Relaxed structures: amorphous Al52Si37K11 oxide

A learned potential made each cell by melting and quenching, and DFT then relaxed it at 0 K.

A cell of the glass, with its volume free (Al20K4O60Si14), relaxed in r2SCAN+rVV10:
98
Lattice="10.8566 0 0 0 10.8566 0 0 0 10.8566" pbc="T T T"
O 7.659 7.869 0.036
Si 0.89 1.497 0.278
Si 6.362 1.987 0.315
O 5.713 0.483 0.353
O 8.017 1.798 0.445
O 2.025 0.44 0.513
O 0.91 5.607 0.516
Si 0.24 4.175 0.558
O 1.888 8.048 0.575
O 1.358 2.988 0.672
Si 3.521 7.978 0.918
Al 1.369 9.737 0.874
O 10.414 1.28 1.185
O 3.704 9.6 1.162
O 8.683 9.763 1.381
Al 8.847 0.654 1.549
Si 4.17 3.227 1.484
O 5.782 2.846 1.564
Si 5.092 10.384 1.553
Al 7.497 8.42 1.706
O 10.08 3.925 1.779
O 4.034 4.786 1.837
O 6.029 9.181 1.953
O 3.791 7.257 2.332
O 0.848 9.687 2.526
O 3.357 2.428 2.639
O 4.98 0.458 2.856
Al 10.304 2.543 2.894
O 8.688 1.539 3.09
Si 4.083 5.823 3.092
O 7.815 7.351 3.056
O 0.571 1.381 3.505
K 10.55 6.132 3.46
Si 3.807 1.25 3.663
O 5.68 5.834 3.66
Si 1.115 10.778 3.69
O 2.726 0.074 3.895
Si 6.734 6.948 4.192
O 10.467 3.59 4.3
O 3.124 5.655 4.331
Al 7.903 1.483 4.647
K 3.279 8.462 4.621
O 5.878 8.192 4.756
O 6.86 0.1 4.93
O 4.326 1.811 5.069
O 0.579 10.118 5.056
O 6.784 2.512 5.6
O 7.611 6.494 5.58
Al 6.221 9.547 5.719
Si 10.2 3.195 5.818
O 10.009 8.09 5.828
O 9.119 1.925 5.885
K 4.85 4.32 5.862
Al 5.664 1.145 6.01
Si 0.3 9.145 6.28
O 9.5 4.53 6.41
O 4.872 10.405 6.523
Al 8.529 7.801 6.617
O 1.677 8.304 6.589
O 0.513 2.876 6.863
K 1.975 5.225 6.875
Al 8.109 5.324 6.909
O 7.445 9.119 6.945
Al 7.798 2.413 7.212
O 6.823 0.929 7.59
O 7.067 4.111 7.558
O 10.711 9.988 7.558
O 3.955 7.49 7.72
O 8.61 6.677 7.952
Si 2.504 8.17 8.018
Al 4.237 10.573 8.248
Al 7.178 10.222 8.367
O 4.03 1.431 8.54
O 9.044 2.408 8.492
Al 0.279 2.816 8.602
O 4.501 4.117 8.634
O 2.798 9.647 8.614
O 2.016 3.242 8.896
O 1.565 7.173 8.87
O 5.626 9.495 8.92
O 6.303 6.383 9.004
Al 5.131 7.687 9.043
Al 6.186 4.538 9.091
Al 10.404 10.604 9.096
Si 3.566 2.883 9.177
O 8.655 10.098 9.356
O 0.33 1.272 9.554
Al 8.118 6.542 9.734
O 6.514 2.838 9.807
Al 8.528 3.184 10.004
O 10.323 3.778 10.004
O 7.87 4.831 10.094
O 9.872 7.269 10.247
Al 0.769 7.02 10.387
O 10.848 9.658 10.544
O 4.34 7.435 10.556
Al 9.19 8.9 10.665
O 3.859 2.812 10.813

A cell of the glass, with its volume free (Al20K4O60Si14), relaxed in r2SCAN+rVV10:
98
Lattice="10.986 0 0 0 10.986 0 0 0 10.986" pbc="T T T"
O 2.572 8.349 0.012
K 4.385 6.049 0.087
Al 10.93 10.566 0.173
Si 3.525 9.364 0.737
O 7.289 7.492 0.841
O 9.357 5.672 1.064
O 4.904 8.617 1.08
O 6.123 1.753 1.441
O 7.471 10.176 1.394
Si 1.571 5.522 1.528
O 0.798 7.003 1.781
O 0.693 4.231 1.872
Si 8.368 6.796 1.861
O 0.091 10.124 1.868
O 2.852 10.097 2.033
K 2.763 2.343 2.105
Al 6.307 8.909 2.073
O 2.987 5.468 2.324
Al 6.905 0.575 2.413
Al 10.103 4.602 2.493
O 9.295 7.891 2.572
O 9.119 3.281 2.819
Si 1.385 10.225 2.787
O 7.639 5.745 2.852
O 5.725 10.378 3.021
Al 10.869 7.576 3.299
O 6.519 7.911 3.521
O 8.06 1.01 3.599
O 1.442 0.555 3.683
O 5.146 5.651 3.682
O 10.583 5.771 3.794
O 1.283 8.838 3.759
Si 3.554 5.488 3.883
Si 6.576 6.344 3.967
Si 8.79 2.379 4.121
O 4.235 1.431 4.169
Al 4.854 10.874 4.413
O 3.175 4.069 4.507
O 2.907 6.765 4.632
K 8.266 9.588 4.716
O 10.197 2.073 4.877
Al 2.495 8.376 5.03
Al 0.605 1.093 5.121
O 7.781 3.109 5.151
O 10.36 7.807 5.215
Al 3.633 2.575 5.264
O 3.699 9.676 5.287
O 7.165 5.986 5.412
Al 10.459 6.046 5.532
O 5.97 10.459 5.752
O 2.016 1.985 5.953
O 10.97 10.694 5.958
Al 7.738 4.501 6.153
O 9.442 4.941 6.434
Al 10.975 9.058 6.374
O 5.124 7.926 6.505
Si 4.913 9.522 6.507
O 1.606 8.328 6.578
O 4.658 2.817 6.665
O 4.741 5.438 6.847
O 0.703 5.721 6.831
Si 1.843 2.477 7.55
O 0.282 2.845 7.643
Si 4.269 4.062 7.587
Al 10.638 4.466 7.693
Si 4.765 6.846 7.672
Al 1.69 6.911 7.676
K 9.231 1.179 7.784
O 2.656 3.897 7.822
O 7.295 4.062 7.791
O 10.024 8.934 7.858
O 4.649 10.01 7.998
O 3.28 6.946 8.283
O 2.417 1.314 8.465
O 5.791 7.06 8.892
O 4.987 4.282 9.053
O 0.614 7.169 9.081
Si 6.615 4.203 9.213
Si 10.27 8.141 9.206
O 10.069 4.62 9.287
Al 5.418 10.098 9.514
O 8.964 7.232 9.644
O 6.951 9.184 9.784
Al 7.133 7.401 9.969
O 6.383 0.513 10.099
Al 2.859 0.887 10.072
O 7.31 5.439 10.088
O 6.771 2.967 10.232
Al 9.085 5.494 10.29
O 9.403 0.022 10.402
O 3.953 10.423 10.511
O 4.167 1.995 10.627
O 10.856 8.804 10.588
Al 7.813 10.482 10.702
O 1.396 0.492 10.886
Si 5.761 1.868 10.88
O 1.802 5.744 10.944
Al 1.166 7.424 10.901

A cell of the glass, with its volume free (Al21K5O62Si14), relaxed in r2SCAN+rVV10:
102
Lattice="11.1259 0 0 0 11.1259 0 0 0 11.1259" pbc="T T T"
Al 1.753 2.95 0.004
O 3.076 4.24 0.034
O 2.351 7.204 0.042
K 4.578 0.37 0.325
Si 7.271 2.843 0.532
O 11.068 6.293 0.466
O 1.961 1.307 0.61
O 8.694 3.661 0.656
K 8.474 10.217 0.659
Si 0.763 0.226 0.79
O 10.468 1.021 0.917
Al 4.648 3.886 0.866
Al 2.979 5.836 0.862
O 0.453 3.648 1.043
Al 10.129 2.656 1.275
O 4.702 5.708 1.375
O 7.346 5.69 1.735
O 4.079 2.599 1.804
Al 0.25 5.282 1.823
O 6.832 2.395 1.998
O 0.99 10.242 1.965
O 2.012 5.518 2.326
Si 6.005 6.36 2.3
Al 8.595 4.594 2.436
O 5.991 7.96 2.413
O 6.302 10.83 2.585
O 9.501 2.961 2.833
O 10.019 5.507 2.819
K 2.992 8.599 2.904
O 9.43 9.897 3.023
Al 6.522 1.267 3.301
Al 11.116 9.734 3.334
Al 3.512 2.211 3.359
Al 6.25 9.358 3.52
O 1.999 1.415 3.598
O 5.666 5.672 3.737
O 7.767 4.126 4.007
Al 2.481 5.13 4.017
O 5.081 1.821 4.244
O 0.491 8.255 4.157
O 8.047 1.221 4.333
O 3.394 3.693 4.385
Al 8.946 10.781 4.441
O 10.995 0.032 4.513
Al 8.994 2.726 4.478
O 4.86 9.369 4.55
O 0.888 5.182 4.749
O 3.189 6.563 4.699
Si 0.909 1.291 4.8
Si 6.717 5.081 4.813
O 7.562 9.554 4.761
O 10.993 2.58 4.871
Al 0.358 6.889 5.19
Al 4.682 3.057 5.524
O 7.505 6.341 5.454
Al 10.841 4.195 5.69
O 5.933 4.2 5.89
O 10.11 6.013 6.005
O 9.159 3.533 6.104
O 1.743 1.124 6.161
Al 4.787 9.274 6.227
Si 3.138 6.727 6.303
O 9.049 10.75 6.383
Al 7.894 9.33 6.451
Si 8.631 6.445 6.631
O 1.468 6.945 6.646
O 4.138 7.809 6.864
O 4.169 2.365 6.982
O 3.734 10.459 6.999
O 8.748 7.979 7.054
Al 3.087 1.086 7.222
O 0.605 3.988 7.248
O 3.22 5.33 7.156
O 6.311 9.461 7.256
O 10.739 1.526 7.618
Si 9.916 0.145 7.699
Al 1.562 5.423 7.724
Al 8.528 3.736 7.758
O 8.172 5.455 7.83
O 10.876 10.042 8.066
O 7.329 2.558 8.232
Si 0.033 2.9 8.428
K 5.214 4.334 8.49
Si 3.345 10.143 8.595
O 8.797 0.342 8.85
O 2.105 9.146 8.782
O 2.979 0.549 8.935
Si 6.191 9.714 8.944
O 6.212 0.245 8.995
O 9.785 3.522 8.952
Si 7.477 1.243 9.137
O 1.162 5.781 9.313
Si 0.615 9.5 9.307
O 4.612 9.464 9.342
O 1.2 2.783 9.489
O 0.028 8.095 9.832
O 7.23 8.936 9.795
K 8.566 6.654 10.341
Si 0.902 6.867 10.458
O 0.607 10.539 10.508
O 7.558 1.54 10.738
O 6.035 3.662 10.985

A cell of the glass, with its volume free (Al20K4O60Si14), relaxed in r2SCAN+rVV10:
98
Lattice="11.2002 0 0 0 11.2002 0 0 0 11.2002" pbc="T T T"
Si 4.199 0.818 0.013
Al 2.601 9.552 0.021
O 0.834 1.587 0.146
Si 1.851 2.79 0.392
O 3.888 8.443 0.428
Si 10.481 1.259 0.471
O 3.344 2.1 0.469
O 7.09 1.715 0.603
O 5.028 0.041 1.127
Al 6.756 10.913 1.128
O 9.203 8.142 1.155
K 0.48 7.129 1.259
O 10.648 11.065 1.322
O 9.718 2.282 1.448
O 5.126 6.507 1.426
O 1.997 10.25 1.48
O 1.55 3.528 1.774
Al 5.025 8.219 1.808
O 6.629 9.049 1.81
Al 8.123 1.96 2.063
K 5.504 4.135 2.334
Si 0.736 10.773 2.281
Al 8.102 8.209 2.478
O 7.616 0.313 2.57
O 1.096 0.918 3.239
Al 1.784 2.624 3.201
O 0.182 9.533 3.224
O 4.18 8.563 3.26
O 8.13 6.759 3.385
O 7.835 2.796 3.565
O 3.42 2.868 3.63
O 8.622 9.41 3.794
Al 7.479 10.814 4.149
Si 10.17 9.829 4.267
O 9.993 0.223 4.377
O 0.606 3.075 4.444
O 5.902 10.25 4.544
Si 4.866 9.009 4.611
Al 0.068 1.293 4.881
Al 8.649 6.186 4.867
O 9.943 5.091 4.976
Si 3.979 2.87 5.141
O 5.298 3.876 5.117
O 5.799 7.751 5.128
Al 8.172 2.324 5.188
O 4.432 1.39 5.52
Si 10.789 3.842 5.502
O 7.69 0.65 5.611
O 10.501 9.101 5.636
O 9.892 2.455 5.685
O 3.793 9.479 5.723
O 7.115 5.681 5.817
O 1.109 0.69 6.127
O 2.927 3.512 6.138
O 8.424 7.619 6.188
Si 6.271 4.297 6.334
Si 6.796 7.274 6.261
Al 4.302 11.073 6.258
O 7.451 3.229 6.503
O 0.287 4.199 6.883
K 1.998 7.495 6.865
Al 9.546 8.841 7.055
Al 7.324 0.2 7.296
O 5.642 10.988 7.431
Al 1.864 3.663 7.462
O 5.507 4.799 7.628
Si 1.622 0.629 7.662
O 6.225 7.642 7.663
O 3.179 11.188 7.711
O 8.585 10.197 7.783
O 10.85 8.336 8.13
O 1.657 2.115 8.27
O 2.382 5.105 8.329
O 0.654 10.796 8.493
K 9.524 3.353 8.697
O 7.641 1.116 8.799
Al 4.585 10.846 8.917
Si 6.191 8.001 9.248
Si 0.17 9.422 9.23
Al 5.617 4.849 9.358
O 5.308 9.315 9.428
Al 8.789 11.094 9.557
O 6.857 3.749 9.813
O 5.417 6.65 9.825
O 7.693 7.953 9.797
O 5.181 1.165 9.899
Si 2.643 4.989 9.9
O 9.963 9.724 10.032
Al 6.769 2.055 10.099
O 9.762 1.17 10.24
O 1.313 8.901 10.226
O 4.169 4.537 10.287
O 3.329 10.914 10.341
O 1.606 3.868 10.428
O 2.515 6.35 10.753
Al 8.647 8.865 10.923
O 7.765 10.429 10.928
Al 4.187 6.699 11.182
